Relaxed point defects in Mn5Co6Ga (Cmmm)

Each is one defect in a periodic cell, named by the atoms that it adds and removes. Nearby atoms may have rearranged, and its site needn't be the most stable one. Unless it was free, the lattice is the bulk crystal's, which may come from another functional.

One Mn vacancy (Co36Ga6Mn29, net moment 126.5 μB), relaxed in r2SCAN:
71
Lattice="-6.0087 -6.018 5.6897 -6.0087 6.018 5.6897 -6.0087 6.018 -5.6897" pbc="T T T"
Co -6.022 6.018 -5.674
Mn -8.019 4.029 -2.843
Mn -8.019 8.006 -2.843
Co -8.013 2.019 -1.413
Co -4.051 2.019 -1.442
Co -10.022 3.988 -1.411
Co -6.015 3.984 -1.409
Co -8.022 6.018 -1.383
Co -10.022 8.047 -1.411
Mn -3.992 0 0.015
Mn -10.001 2.024 -0.002
Mn -6.014 1.999 0.003
Mn -2.016 1.978 -0.012
Mn -8.015 4.005 -0.001
Mn -4.009 4.002 -0.004
Mn -10.027 6.018 -0.006
Mn -6.012 6.018 -0.001
Mn -10.001 10.011 -0.002
Co -10.061 0 1.36
Co -6.015 0 1.393
Co -1.954 0 1.399
Co -12.023 1.985 1.392
Co -8.013 2.019 1.414
Co -4.011 2.022 1.412
Co -10.027 4.003 1.426
Co -6.009 4 1.43
Co -12.029 6.018 1.38
Co -8.028 6.018 1.377
Co -10.027 8.032 1.426
Co -12.023 10.05 1.392
Mn -10.017 -1.983 2.846
Ga -8.023 0 2.841
Ga -4.002 0 2.844
Mn -10.017 1.982 2.846
Mn -12.044 4.03 2.829
Mn -8.015 4.014 2.84
Ga -14.032 6.018 2.843
Ga -10.023 6.018 2.841
Ga -6.024 6.018 2.819
Mn -12.044 8.005 2.829
Mn -8.015 8.021 2.84
Mn -6.011 -1.985 2.851
Ga -12.015 0 2.897
Mn -6.011 1.984 2.851
Co -10.06 3.998 4.247
Co -5.984 -4.048 4.285
Co -8.012 -2.037 4.274
Co -10.013 0 4.309
Co -6.015 0 4.304
Co -12.023 2.033 4.281
Co -8.012 2.036 4.274
Co -14.021 3.998 4.277
Co -5.984 4.047 4.285
Co -16.072 6.018 4.313
Co -12.015 6.018 4.291
Mn -6.016 -2.019 5.686
Mn -8.015 0 5.682
Mn -14.023 2.012 5.689
Mn -10.017 2.015 5.686
Mn -6.016 2.019 5.686
Mn -12.022 4.018 5.692
Mn -8.025 4.039 5.678
Mn -14.031 6.018 5.687
Co -8.014 -2.03 7.093
Co -10.015 0 7.073
Co -12.018 2.017 7.12
Co -8.014 2.029 7.093
Co -14.022 3.998 7.103
Co -10.02 3.996 7.101
Mn -10.001 -1.987 8.526
Mn -10.001 1.987 8.526

One Ga vacancy (Co36Ga5Mn30, net moment 128.1 μB), relaxed in r2SCAN:
71
Lattice="-6.0087 -6.018 5.6897 -6.0087 6.018 5.6897 -6.0087 6.018 -5.6897" pbc="T T T"
Mn -8.047 4.008 -2.848
Mn -8.047 8.029 -2.848
Co -6.039 4.035 -1.464
Co -8.015 2.026 -1.402
Co -4.005 2.031 -1.408
Co -10.019 3.998 -1.402
Co -7.967 6.018 -1.422
Co -10.019 8.039 -1.402
Mn -8.007 0 0.002
Mn -3.994 0 0.004
Mn -10.018 2.01 0.013
Mn -6.008 2.018 -0.004
Mn -12.016 4.009 0.013
Mn -8.009 4.016 0.002
Mn -10.007 6.018 0.002
Mn -12.016 8.028 0.013
Mn -8.009 8.021 0.002
Mn -10.018 10.027 0.013
Co -10.043 0 1.435
Co -6 0 1.38
Co -1.946 0 1.43
Co -8.008 2.015 1.428
Co -4.006 2.031 1.404
Co -10.013 3.995 1.415
Co -6.005 3.998 1.407
Co -12.015 6.018 1.389
Co -8.002 6.018 1.377
Co -10.013 8.041 1.415
Co -12.023 1.983 1.453
Co -12.023 10.054 1.453
Mn -5.988 -1.987 2.833
Ga -8.004 0 2.839
Ga -4.007 0 2.844
Mn -5.988 1.987 2.833
Mn -12.018 4.035 2.848
Mn -8.007 4.041 2.846
Ga -10.009 6.018 2.845
Mn -12.018 8.001 2.848
Mn -8.007 7.996 2.846
Mn -10.013 -1.996 2.863
Co -12 0 2.886
Mn -10.013 1.996 2.863
Ga -14.01 6.018 2.866
Ga -6.016 6.018 2.856
Co -12.047 1.984 4.226
Co -6.008 -3.988 4.288
Co -7.968 -2.021 4.257
Co -6.027 0 4.302
Co -7.968 2.022 4.257
Co -14.024 3.993 4.288
Co -10.014 3.988 4.281
Co -6.008 3.988 4.288
Co -16.022 6.018 4.322
Co -12.009 6.018 4.314
Co -8.014 6.018 4.316
Mn -8.011 -4.005 5.696
Mn -10.022 -1.966 5.674
Mn -11.957 0 5.675
Mn -8.031 0 5.712
Mn -10.022 1.967 5.674
Mn -12.016 4 5.686
Mn -8.011 4.005 5.696
Mn -6.011 6.018 5.672
Co -8.016 -2.017 7.103
Co -10.007 0 7.119
Co -12.014 2.02 7.097
Co -8.016 2.018 7.103
Co -14.016 4.004 7.117
Co -10.015 3.988 7.094
Mn -10.02 -1.983 8.544
Mn -10.02 1.984 8.544
